Relaxed structures: amorphous SiO2/HfO2 with an oxide layer of 75% Pr and 25% Ta

Each slab has the added oxide between SiO2 below and HfO2 above. Learned potentials melted, quenched and relaxed it. DFT then relaxed only its middle, for up to 12 steps.

A slab (Hf24O110Pr6Si24Ta2), relaxed in r2SCAN:
166
Lattice="10.5 0 0 0 10.5 0 0 0 30" pbc="T T F"
O 1.498 8.148 5.379
O 4.139 8.991 5.509
O 9.318 9.075 5.481
O 6.758 9.815 5.748
O 3.448 6.298 5.799
Si 2.994 7.885 5.982
Si 0.307 8.926 6.17
O 0.81 10.486 6.274
Si 5.265 9.789 6.435
Si 8.231 9.89 6.407
O 5.073 0.924 6.609
O 8.931 0.849 6.799
O 4.364 3.748 6.84
O 0.397 2.699 7.051
Si 3.603 5.219 7.06
Si 0.012 1.104 7.162
Si 4.455 2.186 7.446
O 2.082 4.79 7.49
O 2.952 1.601 7.645
O 2.825 8.132 7.59
O 10.45 8.149 7.589
O 5.263 8.869 7.812
O 8.076 9.159 7.84
Si 1.056 3.74 8.16
O 4.382 6.175 8.168
O 8.307 6.559 8.26
Si 4.171 7.804 8.448
Si 9.045 8.014 8.418
O 0.596 0.721 8.66
O 5.297 2.321 8.845
Si 2.056 1.378 8.978
O 6.665 4.502 8.96
O 10.365 4.466 8.967
O 1.772 2.908 9.399
Si 7.665 5.689 9.539
Si 5.505 3.639 9.758
O 4.067 8.459 9.905
O 9.317 8.539 9.947
O 2.719 0.35 10.056
O 4.044 4.309 10.167
Si 10.285 4.451 10.588
O 8.86 5.265 10.61
O 6.658 6.491 10.552
Si 3.77 9.801 10.79
O 6.205 3.039 11.062
O 1.294 4.919 11.083
Si 8.952 9.488 11.248
O 9.404 0.605 11.273
Si 2.956 4.893 11.284
O 4.854 0.168 11.515
O 9.991 3.167 11.547
O 3.288 6.448 11.464
O 7.431 9.471 11.659
O 3.077 8.943 12.075
Si 6.645 6.467 12.187
Si 9.381 1.847 12.327
O 9.881 8.813 12.453
Si 6.505 3.316 12.601
Si 3.743 7.492 12.608
O 3.289 4.174 12.675
O 8.077 6.869 12.739
O 5.405 7.437 12.656
O 6.469 4.926 12.787
O 7.825 2.327 12.855
Pr 6.253 0.011 13.334
O 5.334 2.648 13.536
Si 9.043 7.897 13.518
O 10.25 1.584 13.651
Pr 2.131 10.428 13.748
Si 3.801 3.252 13.948
O 2.644 2.147 13.994
O 3.22 7.278 14.084
O 10.048 6.96 14.374
O 8.045 8.859 14.374
Pr 0.477 3.935 14.538
O 4.193 10.113 14.577
O 0.828 9.137 15.143
O 3.874 4.132 15.274
O 8.958 4.67 15.691
O 1.606 5.674 15.683
O 6.713 6.634 15.666
O 6.446 10.486 15.809
Ta 0.751 7.329 15.909
Pr 4.068 6.355 16.006
O 0.657 2.709 16.246
Hf 7.257 8.718 16.233
Pr 0.079 0.441 16.421
Hf 4.461 10.412 16.54
O 2.493 0.553 16.66
Ta 7.677 5.383 16.734
O 6.368 4.005 16.757
O 2.389 7.897 16.885
O 5.285 8.492 16.955
O 8.959 9.368 16.99
O 4.854 1.762 17.397
O 10.131 7.074 17.354
Pr 2.333 2.693 17.821
Si 5.822 2.952 17.939
O 7.461 7.239 18.04
O 0.056 1.492 18.512
O 8.14 4.741 18.538
O 7.238 2.297 18.588
O 4.64 3.958 18.621
O 0.601 9.44 18.637
O 4.102 9.721 18.716
O 0.452 4.1 18.777
Hf 2.405 8.384 18.846
Hf 9.222 8.384 18.827
O 4.028 6.921 18.892
O 7.372 9.6 18.911
Hf 9.253 2.985 19.068
Hf 5.733 8.267 19.053
O 1.489 6.961 19.715
O 2.323 1.465 19.904
O 9.305 6.742 20.126
Hf 0.484 0.338 20.187
Hf 4.332 5.276 20.192
Hf 7.301 0.565 20.306
Hf 0.57 5.389 20.268
Hf 7.644 5.611 20.328
O 6.01 6.755 20.35
Hf 3.97 0.435 20.369
O 5.59 1.525 20.379
O 9.118 1.535 20.487
O 9.419 9.47 20.641
O 2.462 4.51 20.679
O 2.317 9.491 20.715
O 9.26 4.184 20.775
O 5.983 4.293 20.799
O 5.71 9.468 20.775
O 0.592 0.161 22.393
O 4.077 0.153 22.387
O 7.597 0.155 22.392
O 0.594 5.41 22.387
O 4.093 5.406 22.39
O 7.575 5.409 22.392
O 0.587 2.887 22.59
O 4.086 2.877 22.574
O 7.582 2.883 22.58
O 0.592 8.133 22.579
O 4.09 8.129 22.582
O 7.594 8.133 22.59
Hf 2.34 4 22.871
Hf 5.832 4.002 22.875
Hf 9.335 3.998 22.873
Hf 5.84 9.244 22.871
Hf 2.341 9.251 22.873
Hf 9.344 9.252 22.879
Hf 0.588 1.414 23.976
Hf 4.084 1.413 23.968
Hf 7.585 1.416 23.97
Hf 0.592 6.666 23.97
Hf 4.089 6.662 23.974
Hf 7.588 6.662 23.976
O 2.336 0.122 24.348
O 5.835 0.122 24.335
O 9.342 0.124 24.35
O 2.341 5.373 24.342
O 9.337 5.373 24.339
O 2.341 2.565 24.399
O 5.832 2.563 24.399
O 9.33 2.563 24.398
O 5.834 5.37 24.353
O 2.339 7.815 24.4
O 5.839 7.812 24.401
O 9.344 7.813 24.402

A slab (Hf24O110Pr6Si24Ta2), relaxed in r2SCAN:
166
Lattice="10.5 0 0 0 10.5 0 0 0 30" pbc="T T F"
O 9.98 6.447 5.405
O 8.835 9.25 5.426
O 8.344 1.584 5.833
O 1.002 4.284 5.752
Si 9.176 7.733 6.044
O 8.813 4.104 6.147
O 4.013 0.08 6.207
O 3.7 4.014 6.169
Si 10.143 5.045 6.246
O 7.734 7.048 6.236
O 5.351 8.254 6.2
O 2.123 1.965 6.272
Si 8.335 0.041 6.355
O 6.27 3.27 6.417
Si 2.203 3.553 6.577
O 1.362 9.98 6.631
Si 7.845 2.907 6.668
O 6.756 10.362 6.694
O 5.545 5.747 6.787
Si 5.262 9.753 6.823
Si 2.582 0.539 6.859
Si 6.294 7.138 6.917
Si 5.084 4.227 6.985
O 10.095 8.07 7.341
O 9.394 0.018 7.61
Si 0.196 9.522 7.696
O 10.331 5.324 7.848
O 1.98 3.914 8.165
O 7.871 2.614 8.283
O 4.989 9.603 8.41
O 2.798 0.661 8.459
O 6.611 7.559 8.464
O 4.756 4.007 8.555
Si 0.583 4.335 8.895
O 10.26 2.956 9.068
O 0.914 9.46 9.145
Si 5.486 8.356 9.327
Si 8.686 3.014 9.616
O 4.399 7.24 9.757
Si 2.871 1.265 9.981
Si 5.054 3.512 10.07
O 4.329 2 10.252
O 8.697 4.481 10.338
O 1.024 4.87 10.366
Pr 0.924 7.454 10.409
O 6.525 3.069 10.523
O 8.722 1.71 10.623
O 1.895 2.449 10.553
O 6.125 8.959 10.7
O 2.661 0.02 10.999
O 4.506 4.775 10.954
O 7.322 6.561 10.994
Si 4.153 6.371 11.166
Si 1.384 3.666 11.496
Si 8.45 5.529 11.602
O 2.673 6.684 11.559
Si 6.589 7.769 11.796
Pr 6.503 1.206 11.876
O 9.73 6.509 11.852
O 0.223 0.644 12.026
Si 9.636 1.786 11.991
O 10.446 3.203 12.158
O 0.895 8.779 12.206
Si 1.572 10.242 12.204
O 5.22 6.985 12.297
O 2.343 4.128 12.666
O 7.457 8.555 12.836
O 7.971 4.86 13.003
O 8.489 1.722 13.1
O 5.474 2.513 13.366
O 2.321 0.056 13.558
Pr 9.591 8.137 13.707
Si 2.482 4.126 14.339
Pr 6.105 4.865 14.485
Si 4.658 2.048 14.714
O 3.164 2.676 14.669
O 3.589 5.286 14.764
Pr 9.446 3.233 14.876
O 1.007 4.147 14.936
O 4.624 0.471 14.961
O 1.145 8.656 15.253
Hf 2.908 9.86 15.322
O 7.965 9.065 15.398
O 9.603 6.853 15.574
O 9.15 1.136 15.721
O 5.489 2.912 15.838
O 5.824 6.584 16.001
O 4.206 8.438 16.048
O 7.925 4.47 16.147
Si 8.609 10.277 16.33
O 1.915 6.519 16.552
Ta 3.808 6.458 16.612
Ta 0.369 7.612 16.705
Hf 6.338 8.465 16.707
O 2.096 0.319 16.765
O 9.872 9.537 17.126
O 7.245 10.369 17.233
O 4.247 4.836 17.381
Hf 8.206 5.433 17.849
Hf 5.34 3.123 17.859
O 10.077 6.268 18.035
O 7.517 7.334 18.044
O 4.743 1.196 18.195
Hf 0.973 10.452 18.265
O 3.775 7.157 18.413
O 7.158 2.251 18.485
O 0.347 1.754 18.61
O 0.915 8.298 18.564
O 5.656 8.945 18.562
O 6.491 4.694 18.946
Hf 6.471 0.395 19.095
O 3.823 3.228 19.21
O 9.084 4.309 19.321
O 2.62 10.195 19.492
O 1.284 4.928 19.842
Hf 0.425 6.764 19.85
O 7.96 9.834 19.863
Hf 3.765 1.39 20.047
Hf 0.296 3.103 20.048
Pr 3.714 5.317 20.005
Hf 7.305 8.065 20.035
Hf 3.924 8.639 19.962
Hf 7.488 3.309 20.172
O 5.034 10.245 20.488
O 5.765 2.111 20.622
O 9.038 7.13 20.572
O 2.286 7.303 20.643
O 1.97 2.095 20.709
O 9.069 2.183 20.703
O 5.457 7.271 20.654
O 0.302 3.39 22.281
O 3.801 3.388 22.285
O 7.306 3.393 22.287
O 0.307 8.639 22.294
O 3.816 8.642 22.292
O 7.312 8.644 22.297
O 0.307 0.865 22.476
O 3.807 0.866 22.482
O 7.308 0.869 22.488
O 0.307 6.118 22.48
O 3.807 6.119 22.479
O 7.307 6.12 22.487
Hf 2.056 1.984 22.766
Hf 5.556 1.984 22.773
Hf 9.059 1.984 22.769
Hf 2.058 7.235 22.774
Hf 5.559 7.236 22.779
Hf 9.059 7.238 22.779
Hf 0.305 4.648 23.864
Hf 3.804 4.649 23.866
Hf 7.306 4.649 23.871
Hf 0.309 9.902 23.872
Hf 3.809 9.9 23.873
Hf 7.309 9.902 23.878
O 2.054 3.359 24.235
O 5.554 3.359 24.24
O 9.056 3.36 24.238
O 2.061 8.61 24.243
O 5.559 8.612 24.248
O 2.055 0.552 24.297
O 5.555 0.552 24.302
O 9.062 0.553 24.299
O 2.056 5.798 24.295
O 5.553 5.798 24.302
O 9.058 5.799 24.299
O 9.059 8.611 24.251

A slab (Hf24O110Pr6Si24Ta2), relaxed in r2SCAN:
166
Lattice="10.5 0 0 0 10.5 0 0 0 30" pbc="T T F"
O 6.786 10.088 5.465
O 1.712 0.873 5.593
O 9.535 0.22 5.67
O 4.285 0.281 5.658
O 4.627 8.132 5.724
O 7.779 2.079 6.024
O 3.583 2.873 6.017
O 4.343 5.45 5.972
O 2.183 6.984 6.04
Si 5.308 9.598 6.076
Si 8.001 0.454 6.203
Si 3.167 1.306 6.226
O 9.868 6.897 6.349
Si 0.483 0.132 6.405
Si 3.774 6.914 6.436
O 8.024 4.979 6.616
O 0.832 9.074 6.678
Si 4.42 4.039 6.8
Si 0.841 7.464 6.827
Si 7.532 3.424 6.948
O 5.934 3.531 7.006
Si 8.569 6.41 7.239
O 7.524 7.674 7.48
O 5.565 9.463 7.673
O 7.997 10.326 7.732
O 3.092 1.121 7.831
O 0.487 0.898 7.852
O 3.866 6.94 8.08
Si 7.041 9.083 8.234
O 8.294 2.97 8.3
O 3.903 4.361 8.314
O 1.005 6.893 8.351
O 9.058 6.115 8.749
Si 1.804 0.98 8.796
Si 3.947 5.738 9.187
Si 0.016 6.252 9.457
O 1.657 2.4 9.59
O 5.579 5.639 9.758
O 6.968 9.14 9.811
O 2.115 10.289 9.822
Si 8.287 2.656 9.877
O 0.501 4.788 9.862
O 7.521 1.279 10.313
O 9.727 2.632 10.533
Si 0.708 3.318 10.491
O 3.09 5.837 10.495
O 7.409 3.866 10.553
Si 6.016 4.556 10.812
O 10.345 7.218 10.75
Si 7.689 10.236 10.767
O 9.21 9.704 10.891
Si 2.561 10.181 11.429
Si 9.493 8.263 11.628
O 3.825 0.627 11.808
O 2.726 8.655 11.877
O 1.26 3.481 11.979
O 5.202 4.006 12.009
O 7.993 7.65 11.959
O 1.184 0.296 12.12
O 6.843 10.038 12.163
Pr 3.134 6.632 12.711
Si 6.886 8.493 12.802
Pr 5.313 1.816 13.018
O 5.507 7.67 12.973
O 10.123 8.563 13.043
Si 1.443 3.355 13.586
Si 0.897 0.62 13.667
O 9.883 1.161 13.89
O 1.942 1.853 14.013
O 2.57 4.409 14.004
O 7.498 2.303 14.096
O 10.437 3.578 14.247
O 1.302 6.971 14.265
Si 0.49 8.351 14.409
O 7.231 8.738 14.364
O 1.258 9.795 14.574
Si 9.134 2.489 14.7
O 4.295 9.433 14.981
O 4.348 6.488 15.073
Ta 5.416 8.015 15.069
O 4.945 2.497 15.197
O 8.456 3.914 15.578
O 9.958 8.127 15.645
Pr 10.097 5.652 15.803
O 8.81 1.633 16.104
Ta 6.882 2.758 16.109
Pr 3.61 4.495 16.118
Pr 8.446 9.875 16.374
Pr 3.698 0.551 16.509
O 6.051 4.393 16.646
O 6.39 0.976 16.717
O 1.613 1.199 16.724
O 1.36 4.728 16.707
O 6.343 8.179 16.677
O 10.184 6.396 18.222
O 10.176 9.825 18.244
O 7.464 2.862 18.292
O 4.919 2.687 18.357
O 10.277 2.923 18.42
O 4.923 6.32 18.37
O 2.286 9.701 18.382
O 4.916 9.927 18.38
Hf 0.945 1.203 18.539
O 2.333 3.009 18.504
O 7.441 6.336 18.503
O 2.216 6.467 18.528
O 7.497 9.812 18.532
Hf 1.002 4.609 18.744
Hf 6.183 4.655 18.724
Hf 6.167 1.071 18.842
Hf 6.149 8.04 18.758
Hf 0.953 8.12 18.79
Hf 8.874 2.877 19.92
Hf 8.844 6.358 19.949
Hf 3.616 2.823 20.008
Hf 3.585 6.345 19.986
Hf 3.548 9.85 19.988
Hf 8.9 9.87 19.998
O 9.938 1.103 20.123
O 4.73 4.574 20.158
O 9.965 4.664 20.174
O 4.694 8.109 20.183
O 9.997 8.102 20.187
O 2.184 1.09 20.306
O 4.729 1.063 20.306
O 7.461 1.156 20.41
O 7.452 4.55 20.383
O 7.44 8.084 20.417
O 2.21 4.662 20.451
O 2.154 8.155 20.455
O 3.339 2.866 22.098
O 8.591 2.862 22.094
O 3.34 6.365 22.097
O 8.589 6.361 22.095
O 3.339 9.863 22.097
O 8.589 9.861 22.095
O 0.811 2.862 22.294
O 6.062 2.861 22.292
O 0.812 6.364 22.292
O 6.06 6.362 22.29
O 0.811 9.864 22.293
O 6.06 9.862 22.291
Hf 1.924 1.113 22.581
Hf 7.174 1.112 22.577
Hf 1.924 4.615 22.581
Hf 7.175 4.612 22.577
Hf 1.925 8.114 22.58
Hf 7.174 8.113 22.578
Hf 4.589 2.862 23.682
Hf 9.837 2.861 23.681
Hf 4.588 6.361 23.681
Hf 9.837 6.361 23.68
Hf 4.588 9.861 23.682
Hf 9.838 9.861 23.682
O 0.482 1.111 24.105
O 3.29 1.115 24.055
O 5.733 1.112 24.104
O 8.54 1.115 24.052
O 0.481 4.612 24.103
O 3.29 4.619 24.057
O 5.733 4.611 24.103
O 8.54 4.614 24.053
O 0.482 8.112 24.105
O 3.291 8.115 24.056
O 5.733 8.111 24.101
O 8.54 8.113 24.053

A slab (Hf24O110Pr6Si24Ta2), relaxed in r2SCAN:
166
Lattice="10.5 0 0 0 10.5 0 0 0 30" pbc="T T F"
O 7.376 3.233 5.149
O 6.539 0.26 5.557
Si 7.037 1.801 5.934
O 9.09 5.178 6.05
O 6.461 5.6 6.103
Si 7.638 4.477 6.19
O 8.537 1.467 6.462
O 10.352 9.984 6.519
O 4.227 7.091 6.563
O 6.605 8.215 6.622
O 0.634 2.072 6.743
O 5.668 2.308 6.674
O 10.481 7.232 6.778
Si 6.073 9.755 6.774
Si 5.798 6.813 6.932
O 4.453 9.65 6.911
Si 9.944 0.983 7.049
O 2.06 8.692 7.044
O 3.15 3.108 7.139
O 0.946 4.693 7.151
Si 10.15 5.696 7.175
Si 0.469 8.68 7.295
Si 3.575 8.362 7.381
Si 1.544 3.213 7.48
O 7.687 3.846 7.688
Si 4.573 2.698 7.8
O 6.627 10.364 8.19
O 5.784 6.479 8.54
O 9.738 0.863 8.649
O 5.279 3.87 8.715
O 9.519 5.755 8.668
O 4.537 1.378 8.756
O 0.088 8.867 8.877
O 3.736 7.984 8.97
O 1.504 2.949 9.068
Si 6.876 3.673 9.073
Si 5.978 0.838 9.321
O 6.962 2.124 9.583
Si 4.587 6.743 9.66
Si 10.48 10.328 9.66
O 1.487 0.474 10.023
O 7.573 4.678 10.134
O 3.624 5.46 10.1
Si 8.988 5.5 10.17
Si 1.875 2.048 10.328
O 5.674 0.016 10.642
O 3.229 2.834 10.86
O 8.875 6.935 10.904
O 9.474 10.211 10.905
O 10.022 4.614 11.071
O 5.257 7.168 11.055
Si 3.555 4.373 11.347
O 0.835 2.42 11.488
Si 0.518 3.87 12.077
O 1.941 4.863 12.142
Si 5.625 0.024 12.269
O 0.658 7.251 12.292
Si 9.506 7.26 12.374
Si 8.826 10.283 12.394
O 4.639 4.504 12.464
O 7.252 0.112 12.635
Si 4.845 7.48 12.602
O 5.13 9.057 12.747
O 3.241 7.121 12.83
O 8.953 8.719 12.891
O 4.656 1.053 12.959
Si 1.819 6.412 13.074
O 9.676 0.889 13.177
O 9.056 6.117 13.391
O 0.124 3.484 13.571
O 5.774 6.859 13.743
Si 10.197 2.005 14.257
Pr 6.136 4.678 14.414
O 1.355 6.025 14.555
Pr 3.417 1.072 14.959
O 0.942 1.319 15.026
O 8.919 2.582 15.063
O 4.98 2.688 15.173
Pr 7.117 8.551 15.162
Hf 9.622 6.279 15.384
O 4.771 9.693 15.407
O 9.671 8.163 15.563
O 7.66 6.202 15.787
O 8.174 10.473 15.876
O 4.644 4.934 16.255
Hf 8.081 1.738 16.646
O 6.99 3.631 16.745
O 3.132 7.511 16.742
Pr 0.236 9.786 16.882
Ta 5.117 3.146 17.038
Pr 2.32 5.459 16.962
O 10.477 5.718 17.033
Ta 4.233 8.936 17.011
O 5.926 8.064 17.15
O 2.707 10.236 17.132
O 3.495 2.164 17.399
O 6.162 1.347 17.477
O 9.728 1.359 17.676
Pr 6.676 5.981 18.064
O 0.672 8.07 18.547
O 4.907 4.287 18.695
O 8.4 7.397 18.761
O 8.55 4.799 18.924
O 4.647 9.771 18.864
Hf 3.023 0.826 19.081
O 1.338 5.123 19.062
Hf 10.073 6.287 19.086
O 8.171 10.007 19.098
O 1.07 0.12 19.198
Hf 6.397 0.584 19.358
Hf 9.673 0.924 19.659
O 7.777 1.998 19.776
O 2.541 2.548 19.94
O 4.878 1.706 20.016
O 6.228 7.502 20.251
O 2.897 7.676 20.335
Hf 1.179 8.789 20.415
O 10.165 2.586 20.539
Hf 8.115 8.474 20.461
Hf 4.582 3.618 20.564
Hf 8.349 3.775 20.569
Hf 1.279 3.912 20.608
Hf 4.584 8.581 20.671
O 10.009 7.574 20.752
O 6.438 4.465 20.999
O 3.001 10.177 20.951
O 9.983 5.012 21.059
O 6.407 9.966 21.067
O 9.905 10.058 21.1
O 3.059 4.793 21.151
O 1.218 3.614 22.719
O 4.712 3.615 22.717
O 8.215 3.619 22.713
O 1.212 8.865 22.715
O 4.721 8.866 22.713
O 8.211 8.867 22.716
O 1.214 0.89 22.915
O 4.717 0.89 22.909
O 8.215 0.895 22.9
O 1.217 6.14 22.911
O 4.715 6.142 22.907
O 8.214 6.143 22.908
Hf 2.966 5.025 23.203
Hf 6.464 5.027 23.198
Hf 9.964 5.029 23.198
Hf 2.964 10.278 23.198
Hf 6.467 10.275 23.198
Hf 9.962 10.277 23.199
Hf 1.215 2.363 24.303
Hf 4.717 2.36 24.3
Hf 8.215 2.361 24.295
Hf 1.215 7.611 24.299
Hf 4.716 7.611 24.298
Hf 8.214 7.612 24.299
O 2.966 1.212 24.726
O 6.469 1.21 24.723
O 9.96 1.213 24.726
O 2.964 3.653 24.677
O 6.463 3.652 24.669
O 9.963 3.655 24.67
O 2.967 6.464 24.726
O 6.463 6.461 24.725
O 9.965 6.463 24.724
O 2.965 8.904 24.667
O 6.464 8.904 24.674
O 9.96 8.905 24.671

A slab (Hf24O110Pr6Si24Ta2), relaxed in r2SCAN:
166
Lattice="10.5 0 0 0 10.5 0 0 0 30" pbc="T T F"
O 6.931 1.698 5.408
O 6.355 4.455 5.638
O 7.755 9.486 5.633
O 8.863 3.273 5.757
O 6.727 7.056 5.907
O 9.401 7.14 5.995
Si 7.271 3.165 6.052
Si 6.895 0.259 6.21
O 0.881 2.665 6.245
O 5.298 10.439 6.212
O 4.234 6.1 6.322
Si 8.002 7.991 6.294
Si 5.842 5.8 6.453
O 1.516 6.285 6.461
O 3.029 1.208 6.83
Si 10.006 3.238 6.895
O 3.01 3.944 6.853
Si 2.876 5.554 7.046
Si 10.464 6.344 7.002
Si 2.219 2.569 7.164
O 10.113 4.796 7.34
Si 4.367 0.51 7.416
O 7.133 3.147 7.665
O 7.339 0.576 7.769
O 8.03 8.326 7.879
O 6.109 5.636 8.04
O 9.803 2.257 8.213
O 5.075 1.674 8.318
O 10.271 7.116 8.425
O 4.183 9.731 8.378
Si 6.678 1.872 8.536
O 2.779 5.827 8.646
O 1.797 2.549 8.744
Si 8.895 7.682 9.084
Si 0.296 2.036 9.465
Si 6.636 5.889 9.572
O 8.205 6.284 9.569
O 2.326 8.3 9.566
Si 3.345 9.553 9.79
O 10.349 0.596 10.046
O 7.085 1.988 10.028
Si 2.5 6.731 9.961
O 2.736 0.458 10.222
O 6.011 7.214 10.25
O 9.13 8.81 10.227
O 6.282 4.533 10.431
O 0.264 3.097 10.641
Pr 3.67 2.424 10.664
O 1.216 6.087 10.66
O 3.721 6.56 11.012
O 4.348 9.097 10.981
Si 9.523 10.139 11.097
Si 4.924 7.608 11.388
Si 6.946 1.417 11.533
O 8.106 0.305 11.678
O 5.428 0.981 11.795
Si 6.357 4.191 12.075
Si 0.709 6.145 12.194
Si 0.526 3.213 12.261
O 7.244 2.783 12.407
O 2.187 3.1 12.367
O 4.805 3.702 12.369
O 10.408 9.975 12.425
O 10.111 7.222 12.465
O 0.044 4.72 12.628
O 6.972 5.402 12.826
O 5.373 7.831 12.89
O 10.131 2.244 13.091
O 2.076 6.164 13.148
Pr 4.822 9.953 13.684
Hf 3.654 3.194 14.025
Pr 8.534 6.572 14.033
Si 10.295 9.701 14.045
O 3.329 1.307 14.219
O 9.019 8.836 14.444
O 1.275 8.947 14.398
Pr 8.494 1.944 14.653
Si 1.938 5.789 14.712
O 6.421 0.622 14.851
O 10.417 0.51 15.036
O 5.254 3.831 15.066
O 2.337 4.298 15.069
O 0.401 6.352 15.129
O 8.297 4.275 15.224
O 2.62 7.031 15.61
Si 1.126 7.799 15.55
O 6.674 6.42 15.722
Ta 6.649 4.651 16.032
O 4.201 9.879 16.121
Pr 2.065 0.507 16.235
Hf 5.698 0.885 16.705
O 3.991 2.024 16.835
O 7.297 2.281 16.785
O 0.521 8.507 16.79
O 6.385 4.523 17.938
Pr 4.039 8.321 17.964
O 6.228 9.915 18.099
O 2.103 9.681 18.317
O 1.923 1.724 18.487
O 2.032 4.154 18.531
O 9.45 4.222 18.517
O 2.134 6.989 18.529
O 5.978 7.161 18.544
O 9.252 9.55 18.543
O 9.473 1.804 18.604
O 9.228 7.033 18.574
O 5.702 1.934 18.739
Hf 3.744 2.848 18.677
Hf 7.648 2.977 18.736
Hf 0.483 8.299 18.818
Hf 7.62 8.34 18.889
Ta 0.465 3.123 19.125
O 4.207 4.543 19.669
O 4.122 9.802 19.932
Hf 2.284 0.282 20.029
Hf 2.363 5.724 20.008
Hf 5.826 5.744 19.958
Hf 5.81 0.37 20.058
Hf 9.29 0.359 20.066
Hf 9.249 5.661 20.059
O 7.497 4.494 20.191
O 0.546 9.723 20.344
O 7.599 1.739 20.44
O 3.805 1.805 20.438
O 7.476 9.7 20.378
O 0.5 4.426 20.493
O 4.033 6.887 20.517
O 0.51 6.961 20.494
O 7.582 7.031 20.53
O 0.529 1.782 20.561
O 2.272 0.593 22.174
O 5.775 0.594 22.173
O 9.27 0.588 22.171
O 2.266 5.842 22.172
O 5.773 5.845 22.169
O 9.275 5.838 22.17
O 2.273 3.119 22.362
O 5.772 3.12 22.36
O 9.272 3.114 22.366
O 2.272 8.369 22.363
O 5.772 8.37 22.361
O 9.274 8.365 22.363
Hf 0.522 2 22.654
Hf 4.022 2.003 22.655
Hf 7.521 2.001 22.656
Hf 0.521 7.248 22.656
Hf 4.021 7.254 22.652
Hf 7.521 7.252 22.65
Hf 2.272 4.586 23.754
Hf 5.772 4.587 23.751
Hf 9.272 4.585 23.754
Hf 2.272 9.836 23.755
Hf 5.773 9.837 23.754
Hf 9.272 9.834 23.754
O 0.52 0.625 24.126
O 4.022 0.628 24.125
O 7.522 0.627 24.13
O 0.519 5.876 24.131
O 4.02 5.878 24.122
O 7.521 5.879 24.122
O 0.523 3.435 24.18
O 4.023 3.437 24.18
O 7.519 3.438 24.18
O 0.523 8.685 24.182
O 4.023 8.686 24.182
O 7.521 8.686 24.177
